Relaxed surfaces of Li2Fe3SbO8 (P63mc)

Miller indices refer to the conventional cell with roughly a = 6.0 Å, c = 9.8 Å. A slab's termination, or an adsorbate's site, needn't be the most stable one. Unless it was free, the lattice is the bulk crystal's, which may come from another functional.

A (10-10) slab with OH added as an adsorbate (12 Fe, 1 H, 8 Li, 33 O and 4 Sb atoms, net moment 1 μB), relaxed in r2SCAN with the first 40 atoms held:
58
Lattice="5.9301 0 0 -0.0282 9.6343 0 0 0 24.5212" pbc="T T F"
Li 5.908 4.837 5.877
O 5.906 6.723 5.868
O 2.948 6.169 6.143
O 1.402 3.808 6.818
O 4.492 3.803 6.815
Fe 1.423 7.32 6.839
Fe 4.463 7.321 6.854
O 2.946 8.465 7.467
Sb 2.949 4.761 7.578
Fe 5.917 2.859 7.697
O -0.024 8.544 7.663
Li 2.965 0.736 7.808
O 4.259 6.149 8.418
O 1.636 6.15 8.411
O 1.307 1.4 8.508
O 4.631 1.411 8.5
Fe 2.95 7.508 9.235
Sb 0.011 0.041 9.256
O 2.954 3.77 9.308
O 0.002 3.711 9.397
Li -0.014 5.653 9.355
O 1.476 8.641 10.127
O 4.424 8.643 10.127
Fe 4.45 2.629 10.164
Fe 1.435 2.671 10.176
O -0.003 1.366 10.799
Li 2.982 0.005 11.049
O 2.965 1.815 11.024
Li 2.968 4.822 10.972
O 2.951 6.632 10.998
O -0.017 6.183 11.222
Fe 1.421 7.488 11.845
O 1.49 3.823 11.895
O 4.438 3.825 11.894
Fe 4.436 7.446 11.858
O -0.012 8.528 12.624
Li 0 0.836 12.666
O 2.94 8.587 12.714
Fe 2.964 2.691 12.787
Sb -0.003 4.858 12.765
O 4.312 1.33 13.544
O 1.296 6.19 13.54
O 4.629 6.228 13.529
O 1.701 1.421 13.683
Fe -0.01 7.693 14.331
Sb 2.981 0.012 14.411
O 5.907 3.685 14.367
Li 2.971 5.609 14.355
O 3.173 3.652 14.485
Fe 4.547 2.579 15.102
O 4.472 8.632 15.178
O 1.404 8.696 15.195
Fe 1.554 2.726 15.435
O 3.174 1.473 15.853
O 5.855 1.892 16.049
Li 5.879 0.028 16.085
O 1.812 3.991 16.757
H 1.154 3.977 17.459

A (10-10) slab with OH added as an adsorbate (12 Fe, 1 H, 8 Li, 33 O and 4 Sb atoms, net moment 1 μB), relaxed in r2SCAN with the first 40 atoms held:
58
Lattice="5.9301 0 0 -0.0282 9.6343 0 0 0 24.5212" pbc="T T F"
Li 5.908 4.837 5.877
O 5.906 6.723 5.868
O 2.948 6.169 6.143
O 1.402 3.808 6.818
O 4.492 3.803 6.815
Fe 1.423 7.32 6.839
Fe 4.463 7.321 6.854
O 2.946 8.465 7.467
Sb 2.949 4.761 7.578
Fe 5.917 2.859 7.697
O -0.024 8.544 7.663
Li 2.965 0.736 7.808
O 4.259 6.149 8.418
O 1.636 6.15 8.411
O 1.307 1.4 8.508
O 4.631 1.411 8.5
Fe 2.95 7.508 9.235
Sb 0.011 0.041 9.256
O 2.954 3.77 9.308
O 0.002 3.711 9.397
Li -0.014 5.653 9.355
O 1.476 8.641 10.127
O 4.424 8.643 10.127
Fe 4.45 2.629 10.164
Fe 1.435 2.671 10.176
O -0.003 1.366 10.799
Li 2.982 0.005 11.049
O 2.965 1.815 11.024
Li 2.968 4.822 10.972
O 2.951 6.632 10.998
O -0.017 6.183 11.222
Fe 1.421 7.488 11.845
O 1.49 3.823 11.895
O 4.438 3.825 11.894
Fe 4.436 7.446 11.858
O -0.012 8.528 12.624
Li 0 0.836 12.666
O 2.94 8.587 12.714
Fe 2.964 2.691 12.787
Sb -0.003 4.858 12.765
O 4.59 6.235 13.46
O 1.29 6.253 13.474
O 1.653 1.377 13.588
O 4.285 1.369 13.579
Li 2.938 5.573 14.218
O -0.003 3.728 14.35
Fe -0.009 7.63 14.38
Sb 2.946 9.629 14.389
O 2.968 3.669 14.562
O 1.396 8.703 15.12
O 4.491 8.675 15.134
Fe 1.445 2.532 15.187
Fe 4.488 2.535 15.167
O 2.981 1.372 15.855
O 5.879 6.631 15.875
Li 0.014 0.022 16.116
O -0.004 1.913 16.141
H 5.015 6.806 16.27

A (10-10) slab (12 Fe, 8 Li, 32 O and 4 Sb atoms), relaxed in r2SCAN with the first 40 atoms held:
56
Lattice="5.9301 0 0 -0.0282 9.6343 0 0 0 24.5212" pbc="T T F"
Li 5.908 4.837 5.877
O 5.906 6.723 5.868
O 2.948 6.169 6.143
O 1.402 3.808 6.818
O 4.492 3.803 6.815
Fe 1.423 7.32 6.839
Fe 4.463 7.321 6.854
O 2.946 8.465 7.467
Sb 2.949 4.761 7.578
Fe 5.917 2.859 7.697
O -0.024 8.544 7.663
Li 2.965 0.736 7.808
O 4.259 6.149 8.418
O 1.636 6.15 8.411
O 1.307 1.4 8.508
O 4.631 1.411 8.5
Fe 2.95 7.508 9.235
Sb 0.011 0.041 9.256
O 2.954 3.77 9.308
O 0.002 3.711 9.397
Li -0.014 5.653 9.355
O 1.476 8.641 10.127
O 4.424 8.643 10.127
Fe 4.45 2.629 10.164
Fe 1.435 2.671 10.176
O -0.003 1.366 10.799
Li 2.982 0.005 11.049
O 2.965 1.815 11.024
Li 2.968 4.822 10.972
O 2.951 6.632 10.998
O -0.017 6.183 11.222
Fe 1.421 7.488 11.845
O 1.49 3.823 11.895
O 4.438 3.825 11.894
Fe 4.436 7.446 11.858
O -0.012 8.528 12.624
Li 0 0.836 12.666
O 2.94 8.587 12.714
Fe 2.964 2.691 12.787
Sb -0.003 4.858 12.765
O 1.293 6.217 13.513
O 4.617 6.227 13.52
O 1.651 1.333 13.61
O 4.274 1.333 13.604
Li 2.951 5.553 14.215
Fe 5.905 7.674 14.324
O -0.007 3.727 14.357
Sb 2.937 9.578 14.444
O 2.959 3.648 14.555
Fe 1.437 2.503 15.184
Fe 4.475 2.503 15.172
O 1.389 8.624 15.203
O 4.481 8.62 15.205
O 2.963 1.351 15.88
Li 5.925 0.023 16.13
O 5.919 1.906 16.154

A (10-10) slab (12 Fe, 8 Li, 32 O and 4 Sb atoms), relaxed in HSE06+D4 with the first 40 atoms held:
56
Lattice="5.9301 0 0 -0.0282 9.6343 0 0 0 24.5212" pbc="T T F"
Li 5.908 4.837 5.877
O 5.906 6.723 5.868
O 2.948 6.169 6.143
O 1.402 3.808 6.818
O 4.492 3.803 6.815
Fe 1.423 7.32 6.839
Fe 4.463 7.321 6.854
O 2.946 8.465 7.467
Sb 2.949 4.761 7.578
Fe 5.917 2.859 7.697
O -0.024 8.544 7.663
Li 2.965 0.736 7.808
O 4.259 6.149 8.418
O 1.636 6.15 8.411
O 1.307 1.4 8.508
O 4.631 1.411 8.5
Fe 2.95 7.508 9.235
Sb 0.011 0.041 9.256
O 2.954 3.77 9.308
O 0.002 3.711 9.397
Li -0.014 5.653 9.355
O 1.476 8.641 10.127
O 4.424 8.643 10.127
Fe 4.45 2.629 10.164
Fe 1.435 2.671 10.176
O -0.003 1.366 10.799
Li 2.982 0.005 11.049
O 2.965 1.815 11.024
Li 2.968 4.822 10.972
O 2.951 6.632 10.998
O -0.017 6.183 11.222
Fe 1.421 7.488 11.845
O 1.49 3.823 11.895
O 4.438 3.825 11.894
Fe 4.436 7.446 11.858
O -0.012 8.528 12.624
Li 0 0.836 12.666
O 2.94 8.587 12.714
Fe 2.964 2.691 12.787
Sb -0.003 4.858 12.765
O 1.284 6.214 13.508
O 4.621 6.222 13.512
O 1.657 1.338 13.595
O 4.269 1.336 13.59
Li 2.949 5.542 14.178
O -0.007 3.725 14.34
Fe 5.906 7.679 14.316
Sb 2.937 9.584 14.424
O 2.958 3.649 14.548
Fe 1.441 2.5 15.161
Fe 4.481 2.5 15.15
O 1.395 8.635 15.179
O 4.481 8.633 15.178
O 2.964 1.348 15.851
Li 5.926 0.035 16.112
O 5.924 1.899 16.134

A (10-10) slab with OH added as an adsorbate (12 Fe, 1 H, 8 Li, 33 O and 4 Sb atoms, net moment 1 μB), relaxed in HSE06+D4 with the first 40 atoms held:
58
Lattice="5.9301 0 0 -0.0282 9.6343 0 0 0 24.5212" pbc="T T F"
Li 5.908 4.837 5.877
O 5.906 6.723 5.868
O 2.948 6.169 6.143
O 1.402 3.808 6.818
O 4.492 3.803 6.815
Fe 1.423 7.32 6.839
Fe 4.463 7.321 6.854
O 2.946 8.465 7.467
Sb 2.949 4.761 7.578
Fe 5.917 2.859 7.697
O -0.024 8.544 7.663
Li 2.965 0.736 7.808
O 4.259 6.149 8.418
O 1.636 6.15 8.411
O 1.307 1.4 8.508
O 4.631 1.411 8.5
Fe 2.95 7.508 9.235
Sb 0.011 0.041 9.256
O 2.954 3.77 9.308
O 0.002 3.711 9.397
Li -0.014 5.653 9.355
O 1.476 8.641 10.127
O 4.424 8.643 10.127
Fe 4.45 2.629 10.164
Fe 1.435 2.671 10.176
O -0.003 1.366 10.799
Li 2.982 0.005 11.049
O 2.965 1.815 11.024
Li 2.968 4.822 10.972
O 2.951 6.632 10.998
O -0.017 6.183 11.222
Fe 1.421 7.488 11.845
O 1.49 3.823 11.895
O 4.438 3.825 11.894
Fe 4.436 7.446 11.858
O -0.012 8.528 12.624
Li 0 0.836 12.666
O 2.94 8.587 12.714
Fe 2.964 2.691 12.787
Sb -0.003 4.858 12.765
O 4.31 1.336 13.539
O 1.288 6.19 13.534
O 4.637 6.226 13.522
O 1.709 1.417 13.67
Li 2.978 5.601 14.311
Fe -0.009 7.697 14.324
Sb 2.977 0.019 14.391
O 5.903 3.68 14.352
O 3.183 3.658 14.472
Fe 4.544 2.569 15.087
O 4.47 8.648 15.15
O 1.408 8.707 15.176
Fe 1.556 2.75 15.42
O 3.175 1.48 15.829
Li 5.873 0.038 16.048
O 5.832 1.88 16.024
O 1.799 4.01 16.737
H 1.168 4.009 17.458

A (10-10) slab (12 Fe, 8 Li, 32 O and 4 Sb atoms), relaxed in r2SCAN:
56
Lattice="5.9095 0 0 0 9.6386 0 0 0 24.5875" pbc="T T F"
Li 0 4.842 7.135
O 0 6.706 7.102
O 2.955 6.165 7.406
O 1.42 3.797 8.088
O 4.49 3.797 8.088
Fe 1.442 7.34 8.113
Fe 4.467 7.34 8.113
O 2.955 8.484 8.742
Sb 2.955 4.77 8.844
O 0 8.533 8.947
Fe 0 2.85 8.955
Li 2.955 0.737 9.068
O 1.646 6.152 9.683
O 4.263 6.152 9.683
O 1.298 1.402 9.777
O 4.611 1.402 9.777
Sb 0 0.037 10.539
Fe 2.955 7.495 10.528
O 2.955 3.769 10.583
Li 0 5.664 10.633
O 0 3.738 10.662
Fe 1.459 2.654 11.432
Fe 4.451 2.654 11.432
O 1.486 8.649 11.412
O 4.424 8.649 11.412
O 0 1.378 12.074
Li 2.955 0.002 12.33
O 2.955 1.809 12.335
Li 2.955 4.821 12.258
O 2.955 6.629 12.252
O 0 6.197 12.513
O 1.486 3.829 13.176
O 4.424 3.829 13.176
Fe 1.459 7.474 13.155
Fe 4.451 7.474 13.155
O 0 8.557 13.926
Li 0 0.844 13.954
Sb 0 4.856 14.048
O 2.955 8.589 14.004
Fe 2.955 2.676 14.059
O 1.298 6.222 14.81
O 4.611 6.222 14.81
O 1.646 1.332 14.905
O 4.263 1.332 14.905
Li 2.955 5.556 15.519
O 0 3.714 15.64
Fe 0 7.669 15.633
Sb 2.955 9.59 15.743
O 2.955 3.664 15.846
Fe 1.442 2.52 16.474
Fe 4.467 2.52 16.474
O 1.42 8.616 16.5
O 4.49 8.616 16.5
O 2.955 1.346 17.181
Li 0 0.022 17.453
O 0 1.887 17.485

A (10-10) slab with OH added as an adsorbate (12 Fe, 1 H, 8 Li, 33 O and 4 Sb atoms, net moment 1 μB), relaxed in r2SCAN with the first 40 atoms held:
58
Lattice="5.9095 0 0 0 9.6386 0 0 0 24.5875" pbc="T T F"
Li 0 4.842 5.885
O 0 6.706 5.852
O 2.955 6.165 6.156
O 1.42 3.797 6.838
O 4.49 3.797 6.838
Fe 1.442 7.34 6.863
Fe 4.467 7.34 6.863
O 2.955 8.484 7.492
Sb 2.955 4.77 7.594
Fe 0 2.85 7.705
O 0 8.533 7.697
Li 2.955 0.737 7.818
O 1.646 6.152 8.433
O 4.263 6.152 8.433
O 1.298 1.402 8.527
O 4.611 1.402 8.527
Sb 0 0.037 9.289
O 2.955 3.769 9.333
Fe 2.955 7.495 9.278
O 0 3.738 9.412
Li 0 5.664 9.383
Fe 1.459 2.654 10.182
Fe 4.451 2.654 10.182
O 1.486 8.649 10.162
O 4.424 8.649 10.162
O 0 1.378 10.824
Li 2.955 4.821 11.008
O 2.955 6.629 11.002
Li 2.955 0.002 11.08
O 2.955 1.809 11.085
O 0 6.197 11.263
O 1.486 3.829 11.926
O 4.424 3.829 11.926
Fe 1.459 7.474 11.905
Fe 4.451 7.474 11.905
Li 0 0.844 12.704
O 0 8.557 12.676
Fe 2.955 2.676 12.809
Sb 0 4.856 12.798
O 2.955 8.589 12.754
O 4.286 1.315 13.612
O 1.305 6.215 13.561
O 4.61 6.219 13.56
O 1.673 1.419 13.798
Li 2.949 5.565 14.349
O 5.901 3.716 14.378
Fe 0.024 7.651 14.379
Sb 2.983 9.596 14.504
O 2.998 3.62 14.561
Fe 4.566 2.49 15.158
O 1.456 8.605 15.245
O 4.524 8.602 15.236
Fe 1.589 2.643 15.398
O 3.138 1.319 15.956
O 0.167 1.829 16.128
Li 0.053 9.606 16.164
O 1.774 3.771 16.792
H 1.123 3.497 17.45

A (10-10) slab with OH added as an adsorbate (12 Fe, 1 H, 8 Li, 33 O and 4 Sb atoms, net moment 1 μB), relaxed in r2SCAN with the first 40 atoms held:
58
Lattice="5.9095 0 0 0 9.6386 0 0 0 24.5875" pbc="T T F"
Li 0 4.842 5.885
O 0 6.706 5.852
O 2.955 6.165 6.156
O 1.42 3.797 6.838
O 4.49 3.797 6.838
Fe 1.442 7.34 6.863
Fe 4.467 7.34 6.863
O 2.955 8.484 7.492
Sb 2.955 4.77 7.594
Fe 0 2.85 7.705
O 0 8.533 7.697
Li 2.955 0.737 7.818
O 1.646 6.152 8.433
O 4.263 6.152 8.433
O 1.298 1.402 8.527
O 4.611 1.402 8.527
Sb 0 0.037 9.289
O 2.955 3.769 9.333
Fe 2.955 7.495 9.278
O 0 3.738 9.412
Li 0 5.664 9.383
Fe 1.459 2.654 10.182
Fe 4.451 2.654 10.182
O 1.486 8.649 10.162
O 4.424 8.649 10.162
O 0 1.378 10.824
Li 2.955 4.821 11.008
O 2.955 6.629 11.002
Li 2.955 0.002 11.08
O 2.955 1.809 11.085
O 0 6.197 11.263
O 1.486 3.829 11.926
O 4.424 3.829 11.926
Fe 1.459 7.474 11.905
Fe 4.451 7.474 11.905
Li 0 0.844 12.704
O 0 8.557 12.676
Fe 2.955 2.676 12.809
Sb 0 4.856 12.798
O 2.955 8.589 12.754
O 4.301 1.33 13.601
O 1.303 6.204 13.58
O 4.626 6.229 13.569
O 1.698 1.398 13.713
O 5.902 3.696 14.426
Li 2.982 5.607 14.367
Fe 0.011 7.684 14.387
Sb 2.957 0.016 14.457
O 3.168 3.676 14.505
Fe 4.537 2.569 15.152
O 4.471 8.635 15.222
O 1.43 8.681 15.249
Fe 1.56 2.785 15.501
O 3.158 1.504 15.911
O 5.835 1.832 16.064
Li 5.86 9.635 16.147
O 1.689 3.996 16.885
H 2.386 3.944 17.544

A (10-10) slab (12 Fe, 8 Li, 32 O and 4 Sb atoms), relaxed in HSE06+D4 with the first 40 atoms held:
56
Lattice="5.9095 0 0 0 9.6386 0 0 0 24.5875" pbc="T T F"
Li 0 4.842 5.885
O 0 6.706 5.852
O 2.955 6.165 6.156
O 1.42 3.797 6.838
O 4.49 3.797 6.838
Fe 1.442 7.34 6.863
Fe 4.467 7.34 6.863
O 2.955 8.484 7.492
Sb 2.955 4.77 7.594
Fe 0 2.85 7.705
O 0 8.533 7.697
Li 2.955 0.737 7.818
O 1.646 6.152 8.433
O 4.263 6.152 8.433
O 1.298 1.402 8.527
O 4.611 1.402 8.527
Sb 0 0.037 9.289
O 2.955 3.769 9.333
Fe 2.955 7.495 9.278
O 0 3.738 9.412
Li 0 5.664 9.383
Fe 1.459 2.654 10.182
Fe 4.451 2.654 10.182
O 1.486 8.649 10.162
O 4.424 8.649 10.162
O 0 1.378 10.824
Li 2.955 4.821 11.008
O 2.955 6.629 11.002
Li 2.955 0.002 11.08
O 2.955 1.809 11.085
O 0 6.197 11.263
O 1.486 3.829 11.926
O 4.424 3.829 11.926
Fe 1.459 7.474 11.905
Fe 4.451 7.474 11.905
Li 0 0.844 12.704
O 0 8.557 12.676
Fe 2.955 2.676 12.809
Sb 0 4.856 12.798
O 2.955 8.589 12.754
O 1.651 1.336 13.64
O 4.258 1.336 13.64
O 1.293 6.221 13.55
O 4.617 6.221 13.55
Li 2.955 5.544 14.224
O 0 3.719 14.377
Fe 0 7.678 14.369
Sb 2.955 9.595 14.473
O 2.955 3.659 14.583
Fe 1.442 2.514 15.2
Fe 4.468 2.514 15.2
O 1.422 8.631 15.225
O 4.488 8.631 15.225
O 2.955 1.348 15.901
Li 0 0.036 16.166
O 0 1.887 16.203

A (10-10) slab with OH added as an adsorbate (12 Fe, 1 H, 8 Li, 33 O and 4 Sb atoms, net moment 1 μB), relaxed in HSE06+D4 with the first 40 atoms held:
58
Lattice="5.9095 0 0 0 9.6386 0 0 0 24.5875" pbc="T T F"
Li 0 4.842 5.885
O 0 6.706 5.852
O 2.955 6.165 6.156
O 1.42 3.797 6.838
O 4.49 3.797 6.838
Fe 1.442 7.34 6.863
Fe 4.467 7.34 6.863
O 2.955 8.484 7.492
Sb 2.955 4.77 7.594
Fe 0 2.85 7.705
O 0 8.533 7.697
Li 2.955 0.737 7.818
O 1.646 6.152 8.433
O 4.263 6.152 8.433
O 1.298 1.402 8.527
O 4.611 1.402 8.527
Sb 0 0.037 9.289
O 2.955 3.769 9.333
Fe 2.955 7.495 9.278
O 0 3.738 9.412
Li 0 5.664 9.383
Fe 1.459 2.654 10.182
Fe 4.451 2.654 10.182
O 1.486 8.649 10.162
O 4.424 8.649 10.162
O 0 1.378 10.824
Li 2.955 4.821 11.008
O 2.955 6.629 11.002
Li 2.955 0.002 11.08
O 2.955 1.809 11.085
O 0 6.197 11.263
O 1.486 3.829 11.926
O 4.424 3.829 11.926
Fe 1.459 7.474 11.905
Fe 4.451 7.474 11.905
Li 0 0.844 12.704
O 0 8.557 12.676
Fe 2.955 2.676 12.809
Sb 0 4.856 12.798
O 2.955 8.589 12.754
O 1.3 6.215 13.55
O 4.282 1.318 13.596
O 4.616 6.218 13.551
O 1.676 1.422 13.79
Li 2.953 5.554 14.299
O 5.902 3.717 14.363
Fe 0.027 7.656 14.365
O 2.997 3.615 14.547
Sb 2.989 9.599 14.486
Fe 4.57 2.486 15.132
O 1.465 8.615 15.22
O 4.528 8.615 15.213
Fe 1.589 2.631 15.372
O 3.139 1.32 15.924
O 0.173 1.828 16.1
Li 0.067 9.619 16.119
O 1.766 3.743 16.763
H 1.135 3.457 17.431

A (10-10) slab (12 Fe, 8 Li, 32 O and 4 Sb atoms), relaxed in r2SCAN+U:
56
Lattice="5.9306 0 0 0 9.6285 0 0 0 24.6021" pbc="T T F"
Li 0 4.842 7.124
O 0 6.702 7.095
O 2.965 6.159 7.403
O 1.427 3.798 8.082
O 4.503 3.798 8.082
Fe 1.447 7.333 8.11
Fe 4.483 7.333 8.11
O 2.965 8.476 8.74
Sb 2.965 4.763 8.842
O 0 8.531 8.948
Fe 0 2.841 8.953
Li 2.965 0.736 9.082
O 1.654 6.148 9.684
O 4.276 6.148 9.684
O 1.3 1.399 9.779
O 4.631 1.399 9.779
Sb 0 0.034 10.547
Fe 2.965 7.484 10.528
O 2.965 3.771 10.586
Li 0 5.652 10.634
O 0 3.727 10.661
Fe 1.463 2.653 11.438
Fe 4.468 2.653 11.438
O 1.491 8.64 11.418
O 4.439 8.64 11.418
O 0 1.371 12.082
Li 2.965 0.004 12.339
O 2.965 1.8 12.332
Li 2.965 4.818 12.263
O 2.965 6.614 12.27
O 0 6.186 12.521
O 1.491 3.826 13.185
O 4.439 3.826 13.185
Fe 1.463 7.467 13.164
Fe 4.468 7.467 13.164
O 0 8.541 13.941
Li 0 0.838 13.968
O 2.965 8.585 14.016
Fe 2.965 2.67 14.074
Sb 0 4.848 14.055
O 1.3 6.214 14.823
O 4.631 6.214 14.823
O 1.654 1.333 14.918
O 4.276 1.333 14.918
Li 2.965 5.55 15.52
Fe 0 7.655 15.649
O 0 3.717 15.654
Sb 2.965 9.577 15.76
O 2.965 3.661 15.862
Fe 1.447 2.519 16.492
Fe 4.483 2.519 16.492
O 1.427 8.613 16.52
O 4.503 8.613 16.52
O 2.965 1.345 17.199
Li 0 0.027 17.478
O 0 1.888 17.507

A (10-10) slab (12 Fe, 8 Li, 32 O and 4 Sb atoms), relaxed in r2SCAN+U with the first 24 atoms held:
56
Lattice="5.9306 0 0 0 9.6285 0 0 0 24.3952" pbc="T T F"
Fe 2.965 7.456 10.548
Sb 0 0.013 10.59
O 0 3.688 10.58
O 2.965 3.793 10.568
Li 0 5.63 10.589
Fe 1.454 2.653 11.416
Fe 4.477 2.653 11.416
O 1.471 8.606 11.437
O 4.46 8.606 11.437
O 0 1.363 12.105
Li 2.965 0 12.296
O 2.965 1.8 12.312
Li 2.965 4.814 12.306
O 2.965 6.614 12.29
O 0 6.177 12.497
O 1.471 3.792 13.165
O 4.46 3.792 13.165
Fe 1.454 7.467 13.186
Fe 4.477 7.467 13.186
Li 0 0.816 14.013
Sb 0 4.828 14.012
O 0 8.502 14.022
O 2.965 8.608 14.034
Fe 2.965 2.641 14.055
Li 0 4.821 7.087
O 0 6.788 7.053
Li 0 0.117 7.434
O 0 1.853 7.365
O 2.965 6.167 7.396
O 1.421 3.894 8.105
O 4.509 3.894 8.105
Fe 1.474 7.289 8.112
Fe 4.456 7.289 8.112
O 2.965 8.481 8.706
Fe 0 2.738 8.793
Sb 2.965 4.76 8.858
O 0 8.593 8.897
Li 2.965 0.752 9.096
O 1.654 6.179 9.696
O 4.276 6.179 9.696
O 1.316 1.362 9.829
O 4.615 1.362 9.829
O 1.291 6.161 14.804
O 4.64 6.161 14.804
O 1.657 1.326 14.913
O 4.274 1.326 14.913
Li 2.965 5.707 15.543
O 0 3.657 15.771
O 2.965 3.811 15.814
Fe 0 7.721 15.768
Sb 2.965 9.575 15.781
Fe 1.55 2.643 16.365
Fe 4.38 2.643 16.365
O 1.508 8.555 16.519
O 4.423 8.555 16.519
O 2.965 1.506 17.179

A (21-30) slab (36 Fe, 24 Li, 96 O and 12 Sb atoms), relaxed in r2SCAN+U:
168
Lattice="9.6285 0 0 0 15.7092 0 0 0 27.5269" pbc="T T F"
O 1.42 12.723 7.237
O 8.526 11.242 7.435
Fe 2.626 11.226 7.628
O 3.722 9.756 7.686
Li 0.033 0.015 7.921
O 1.915 0.002 7.884
Fe 7.449 9.818 7.892
O 6.243 8.297 8.037
Fe 2.517 14.06 8.42
O 8.651 14.062 8.364
Sb 9.583 12.367 8.628
O 3.689 12.471 8.626
Li 5.556 12.404 8.857
O 1.335 10.867 9.025
O 1.355 2.662 9.123
O 6.154 10.653 9.074
Sb 4.777 9.117 9.202
O 8.629 1.002 9.277
Fe 2.531 1.056 9.3
O 8.492 8.989 9.266
Li 0.72 9.156 9.425
O 3.87 7.458 9.536
O 6.637 5.718 9.704
Fe 7.294 7.431 9.666
O 3.751 15.129 9.651
Fe 7.674 15.108 9.676
Li 0.037 5.407 9.832
O 1.846 5.534 9.787
Li 4.835 5.828 9.755
O 1.327 13.357 9.826
O 6.246 13.643 10.052
O 8.663 3.845 10.232
Fe 2.48 3.882 10.3
O 8.616 11.801 10.296
Fe 2.664 11.9 10.347
O 3.668 2.263 10.385
Sb 9.598 2.183 10.51
O 3.794 10.212 10.571
Li 5.549 2.144 10.674
O 6.137 8.604 10.708
Fe 7.472 10.121 10.667
O 6.227 0.376 10.869
O 1.361 0.692 10.863
Fe 2.65 6.808 10.918
O 1.366 8.397 10.978
O 8.632 6.762 11.062
Sb 4.863 14.615 11.181
Fe 7.466 4.949 11.268
Li 0.84 14.567 11.303
O 8.554 14.576 11.298
O 3.833 5.04 11.367
O 3.833 12.951 11.571
Fe 7.479 12.957 11.595
O 1.35 3.171 11.724
O 6.187 3.468 11.871
Li 0.005 11.253 11.934
O 1.798 11.267 11.938
Li 4.809 11.261 11.937
O 6.607 11.26 11.932
Fe 2.692 1.659 12.09
O 8.61 1.651 12.158
Fe 2.668 9.507 12.157
O 8.628 9.542 12.176
Sb 0.023 7.844 12.399
O 3.674 7.857 12.385
O 3.843 0.02 12.484
Li 5.595 7.895 12.477
Fe 7.455 15.704 12.504
O 1.35 6.348 12.642
O 6.166 6.001 12.688
O 6.18 14.119 12.652
Sb 4.844 4.504 12.983
O 8.489 4.514 13.01
Li 0.783 4.492 13.065
O 1.367 13.956 13.082
O 8.612 12.386 13.234
Fe 2.628 12.339 13.342
O 3.812 2.832 13.352
Fe 7.501 2.882 13.394
O 3.787 10.668 13.526
O 1.361 8.828 13.576
Fe 7.451 10.751 13.636
Li 0.019 1.117 13.735
O 1.811 1.116 13.748
Li 4.833 1.159 13.792
O 6.625 1.16 13.779
Fe 2.637 7.233 13.891
O 8.601 7.317 14.001
O 6.176 9.156 13.951
Fe 2.687 15.102 14.133
Fe 7.442 5.645 14.185
O 8.626 15.153 14.174
O 3.797 5.599 14.293
O 6.182 4.029 14.445
Sb 0.03 13.48 14.544
O 3.675 13.471 14.517
Li 5.597 13.492 14.462
O 1.352 11.984 14.839
O 1.366 3.866 14.875
O 6.165 11.637 14.884
Fe 2.641 2.281 15.023
O 8.658 2.255 15.043
Li 0.781 10.09 15.05
Sb 4.837 10.141 15.128
O 8.488 10.128 15.142
O 3.796 0.624 15.369
Fe 7.506 0.617 15.437
O 3.814 8.443 15.351
Fe 7.482 8.478 15.37
O 1.792 6.725 15.595
Li 4.819 6.731 15.593
O 6.612 6.718 15.588
Li 9.623 6.723 15.59
O 1.373 14.516 15.656
O 6.164 14.813 15.803
Fe 2.665 5.027 15.932
O 8.647 5.034 15.956
O 3.74 3.409 16.228
Li 5.654 3.417 16.224
O 8.648 12.945 16.16
Sb 0.049 3.37 16.346
Fe 2.651 13.036 16.259
O 6.181 9.587 16.549
O 3.818 11.222 16.465
Fe 7.464 11.177 16.609
O 6.175 1.584 16.664
O 1.413 1.9 16.658
O 1.322 9.381 16.818
Li 0.734 0.131 16.853
Fe 2.658 7.863 16.86
Sb 4.783 0.093 17.017
O 8.608 7.773 16.956
O 8.483 0.012 17.142
Fe 7.478 6.085 17.18
O 3.802 6.184 17.231
Fe 7.294 14.102 17.227
O 3.848 14.14 17.295
O 1.432 4.341 17.475
O 6.141 4.628 17.701
O 6.66 12.45 17.74
Li 4.851 12.578 17.695
Li 0.021 12.157 17.771
O 1.823 12.267 17.823
Fe 2.86 2.877 17.851
O 8.565 2.856 17.876
Fe 2.479 10.554 17.861
O 8.684 10.527 17.99
Li 5.535 8.829 18.102
Fe 7.345 1.219 18.227
O 3.815 1.273 18.249
Sb 9.591 8.867 18.325
O 3.677 8.995 18.261
O 6.169 15.323 18.404
O 6.149 7.118 18.501
O 1.34 7.332 18.453
Li 0.742 5.58 18.669
O 8.503 5.513 18.901
Sb 4.769 5.618 18.898
Fe 7.331 3.925 19.106
O 3.837 3.923 19.163
O 1.429 9.688 19.49
Li 4.847 2.26 19.606
O 6.729 2.273 19.642
Fe 2.635 8.166 19.635
O 8.537 8.229 19.84
Fe 7.44 6.758 19.898
O 3.712 6.742 20.091
O 6.234 5.261 20.29
